Relaxed structures: SnBiSe3

In SnBiSe3, a fraction x of the Bi atoms was replaced by Sb. Every composition used one cell of 10 atoms with 2 of these sites, and the atoms and the lattice relaxed.

SnBiSe3 (R-3), relaxed in r2SCAN+D3(BJ) (VASP):
{"group": "R-3", "cell": {"a": 7.03, "c": 20.585}, "sites": [["Bi", "6c", 0, 0, 0.1667], ["Se", "18f", 0.0038, 0.6475, 0.4059], ["Sn", "6c", 0, 0, 0.434]]}

SnBiSe3 (R-3), relaxed in PBEsol+D3(BJ) (GPAW):
{"group": "R-3", "cell": {"a": 6.92, "c": 19.346}, "sites": [["Bi", "6c", 0, 0, 0.166], ["Se", "18f", 0.0047, 0.643, 0.3996], ["Sn", "6c", 0, 0, 0.43]]}

SnBiSe3 (R-3), relaxed in r2SCAN+rVV10 (VASP):
{"group": "R-3", "cell": {"a": 7.032, "c": 20.587}, "sites": [["Bi", "6c", 0, 0, 0.1665], ["Se", "18f", 0.004, 0.6473, 0.4058], ["Sn", "6c", 0, 0, 0.434]]}

SnBiSe3 (R-3), relaxed in optB88-vdW (SIESTA):
{"group": "R-3", "cell": {"a": 7.186, "c": 20.45}, "sites": [["Bi", "6c", 0, 0, 0.1672], ["Se", "18f", 0.0021, 0.3587, 0.4035], ["Sn", "6c", 0, 0, 0.4321]]}

Sn2BiSbSe6 (R3), relaxed in rev-vdW-DF2 (VASP):
{"group": "R3", "cell": {"a": 7.035, "c": 20.201}, "sites": [["Bi", "3a", 0, 0, 0.8326], ["Sb", "3a", 0, 0, 0.168], ["Se", "9b", 0.029, 0.6916, 0.7374], ["Se", "9b", 0.0316, 0.344, 0.9294], ["Sn", "3a", 0, 0, 0.4317], ["Sn", "3a", 0, 0, 0.5675]]}

Sn2BiSbSe6 (R3), relaxed in PBEsol+D3(BJ) (GPAW):
{"group": "R3", "cell": {"a": 6.874, "c": 19.246}, "sites": [["Bi", "3a", 0, 0, 0.1661], ["Sb", "3a", 0, 0, 0.8331], ["Se", "9b", 0.0031, 0.6379, 0.5997], ["Se", "9b", 0.0137, 0.3687, 0.4001], ["Sn", "3a", 0, 0, 0.4304], ["Sn", "3a", 0, 0, 0.5711]]}

Sn2BiSbSe6 (R3), relaxed in r2SCAN+rVV10 (VASP):
{"group": "R3", "cell": {"a": 6.989, "c": 20.484}, "sites": [["Bi", "3a", 0, 0, 0.832], ["Sb", "3a", 0, 0, 0.1686], ["Se", "9b", 0.0258, 0.69, 0.7396], ["Se", "9b", 0.0296, 0.3445, 0.9272], ["Sn", "3a", 0, 0, 0.4332], ["Sn", "3a", 0, 0, 0.5658]]}

Sn2BiSbSe6 (R3), relaxed in optB88-vdW (SIESTA):
{"group": "R3", "cell": {"a": 7.148, "c": 20.376}, "sites": [["Bi", "3a", 0, 0, 0.8324], ["Sb", "3a", 0, 0, 0.1682], ["Se", "9b", 0.029, 0.6922, 0.7374], ["Se", "9b", 0.0311, 0.3423, 0.9294], ["Sn", "3a", 0, 0, 0.4314], ["Sn", "3a", 0, 0, 0.5677]]}

SnSbSe3 (R-3), relaxed in rev-vdW-DF2 (VASP):
{"group": "R-3", "cell": {"a": 6.991, "c": 20.096}, "sites": [["Sb", "6c", 0, 0, 0.1692], ["Se", "18f", 0.0042, 0.3652, 0.4043], ["Sn", "6c", 0, 0, 0.4318]]}

SnSbSe3 (R-3), relaxed in r2SCAN+rVV10 (VASP):
{"group": "R-3", "cell": {"a": 6.949, "c": 20.445}, "sites": [["Sb", "6c", 0, 0, 0.1757], ["Se", "18f", 0.0062, 0.6429, 0.4059], ["Sn", "6c", 0, 0, 0.4334]]}
